Relaxed surfaces of TiSc7Hf12Mo4N24 (C2)

Miller indices refer to the conventional cell with roughly a = 13.8 Å, b = 9.5 Å, c = 10.5 Å, beta = 128.5°. A slab's termination, or an adsorbate's site, needn't be the most stable one. Unless it was free, the lattice is the bulk crystal's, which may come from another functional.

A (001) slab (24 Hf, 8 Mo, 48 N, 14 Sc and 2 Ti atoms, net moment 1.8 μB), relaxed in r2SCAN with the first 48 atoms held:
96
Lattice="8.3561 0 0 -3.0037 7.7976 0 0 0 31.9054" pbc="T T F"
N 1.217 1.133 12.037
N 4.752 6.263 12.043
N 2.909 3.737 12.139
Sc -0.618 2.267 12.603
Hf 1.183 4.935 12.621
Sc 3.013 7.555 12.59
N -0.56 6.117 13.083
N 4.138 0.918 13.172
N 5.983 3.599 13.166
Hf 4.187 4.808 13.632
Mo -2.391 7.395 13.612
Hf 2.369 2.155 13.655
N 0.574 3.371 14.128
N 2.415 6.053 14.111
N 7.115 0.853 14.202
Hf 5.368 2.049 14.671
Sc -1.186 4.675 14.671
Sc 0.564 7.224 14.671
N 3.623 3.249 15.139
N 1.81 0.733 15.23
N 5.321 5.849 15.213
Hf 0.011 1.938 15.709
Mo 1.786 4.528 15.73
Hf 3.541 7.086 15.686
N 4.755 0.495 16.169
N 6.593 3.18 16.176
N -0.065 5.777 16.259
Sc 4.719 4.339 16.738
Hf -1.794 6.979 16.721
Sc 2.996 1.831 16.751
N 7.827 0.361 17.203
N 1.166 2.989 17.298
N 3.002 5.644 17.305
Mo 6.007 1.604 17.745
Hf -0.595 4.208 17.766
Hf 1.198 6.83 17.756
N 2.44 0.305 18.226
N 5.929 5.414 18.226
N 4.125 2.905 18.321
Sc 0.596 1.5 18.786
Ti 2.371 4.086 18.786
Hf 4.182 6.724 18.786
N 5.336 0.085 19.346
N 7.175 2.791 19.345
N 0.639 5.297 19.25
Hf 3.552 1.362 19.806
Hf 5.353 3.978 19.816
Mo -1.252 6.586 19.827
Mo 7.682 0.484 7.998
N 5.88 1.702 8.075
Sc 2.273 0.191 8.546
Sc 5.946 5.615 8.543
Hf 4.212 2.86 8.715
N 2.395 4.117 9.04
N 0.644 1.53 9.07
N 4.162 6.684 9.083
Hf 5.412 0.131 9.527
Hf 7.174 2.705 9.528
Mo 0.793 5.191 9.565
N 3.528 1.317 9.968
N 5.397 4.026 9.97
N -1.274 6.613 10.092
Ti 8.307 0.036 10.431
Hf 1.73 2.617 10.485
Sc 3.568 5.26 10.509
N 6.595 1.211 11.054
N -0.058 3.809 11.13
N 1.758 6.481 11.114
Mo 4.705 2.504 11.578
Hf -1.828 5.074 11.555
Hf -0.043 7.679 11.564
N 1.776 2.584 20.23
N 3.585 5.236 20.23
N 8.275 0.052 20.325
Sc 0.006 3.894 20.785
Sc 1.719 6.387 20.795
Hf 6.537 1.259 20.901
N 4.836 2.413 21.39
N -1.812 5.016 21.407
N 0.02 7.683 21.397
Mo 3.051 3.653 21.689
Hf 1.223 1.001 21.889
Hf 4.868 6.3 21.913
N -0.514 2.365 22.313
N 2.961 7.429 22.316
N 1.21 4.906 22.453
Sc 4.032 0.928 22.961
Sc 5.94 3.701 22.966
N 2.365 2.216 23.215
N 4.136 4.798 23.229
N -2.303 7.328 23.187
Hf -0.623 6.165 23.345
Hf 0.591 3.305 23.697
Hf 2.479 6.063 23.701
N -1.003 4.402 24.315
N 0.883 7.158 24.314

A (001) slab (24 Hf, 8 Mo, 48 N, 14 Sc and 2 Ti atoms, net moment 3.4 μB), relaxed in r2SCAN with the first 42 atoms held:
96
Lattice="8.3561 0 0 -3.0037 7.7976 0 0 0 31.0203" pbc="T T F"
Hf 6.569 1.238 12.182
Sc 0.042 3.858 12.151
Sc 1.764 6.368 12.164
N 4.825 2.42 12.643
N -1.836 5.019 12.733
N 0.009 7.7 12.727
Hf 1.216 1.111 13.193
Mo 2.995 3.699 13.172
Hf 4.751 6.256 13.216
N -0.556 2.357 13.672
N 2.956 7.472 13.689
N 1.141 4.954 13.763
Sc 4.2 0.979 14.231
Sc 5.95 3.528 14.231
Hf -0.607 6.15 14.231
N -2.351 7.35 14.7
N 2.351 2.152 14.774
N 4.192 4.834 14.791
Hf 0.571 3.39 15.247
Mo 7.171 0.832 15.29
Hf 2.393 6.039 15.27
N -1.22 4.596 15.73
N 0.618 7.281 15.736
N 5.32 2.08 15.82
Sc 1.748 0.642 16.299
Hf 3.591 3.282 16.281
Sc 5.378 5.932 16.312
N 1.853 4.462 16.764
N 0.031 1.947 16.866
N 3.547 7.09 16.859
Hf 4.79 0.511 17.326
Hf 6.584 3.133 17.316
Mo 0.032 5.705 17.305
N 2.958 1.718 17.786
N 4.822 4.406 17.787
N -1.85 7.006 17.882
Ti 7.757 0.389 18.346
Hf 1.212 3.027 18.346
Sc 2.978 5.601 18.346
N 6.024 1.601 18.811
N -0.638 4.186 18.907
N 1.2 6.892 18.906
N -0.172 5.851 7.748
N 4.794 0.707 7.807
N 6.412 3.057 7.802
Sc 2.91 1.871 8.084
Sc 4.627 4.31 8.153
Hf -1.735 7.01 8.269
N 7.733 0.399 8.669
Mo 6.132 1.509 8.723
N 1.275 3.067 8.809
N 2.988 5.52 8.794
Hf -0.509 4.172 8.894
Hf 1.283 6.74 8.893
N 5.897 5.408 9.509
N 2.435 0.312 9.557
N 4.075 2.929 9.684
Sc 0.611 1.522 10.144
Ti 2.302 4.097 10.115
Hf 4.185 6.674 10.138
N 5.368 0.136 10.6
N 7.128 2.749 10.61
N 0.645 5.295 10.571
Hf 3.565 1.36 11.13
Hf 5.368 3.974 11.148
Mo -1.286 6.592 11.128
N 1.786 2.563 11.625
N 3.602 5.225 11.632
N 8.292 0.046 11.731
Mo 4.214 2.838 19.347
Hf 2.395 0.267 19.397
Hf 5.951 5.46 19.386
N 0.643 1.533 19.79
N 2.335 4.129 19.841
N 4.171 6.657 19.791
Sc 5.433 0.145 20.399
Sc 7.166 2.674 20.412
Hf 0.613 5.323 20.53
N -1.155 6.526 20.905
N 3.572 1.302 20.977
N 5.421 3.991 20.969
Mo 0.016 0 21.321
Hf 1.808 2.578 21.442
Hf 3.597 5.187 21.415
N -0.068 3.722 21.939
N 1.859 6.522 21.935
N 6.564 1.229 21.968
Hf 4.706 2.506 22.346
Sc -1.848 5.155 22.499
Sc -0.122 7.671 22.504
N 3.066 3.641 22.845
N 1.174 1.111 22.874
N 4.74 6.304 22.854
Mo 1.412 4.767 23.167
Hf -0.423 2.202 23.39
Hf 3.15 7.4 23.381
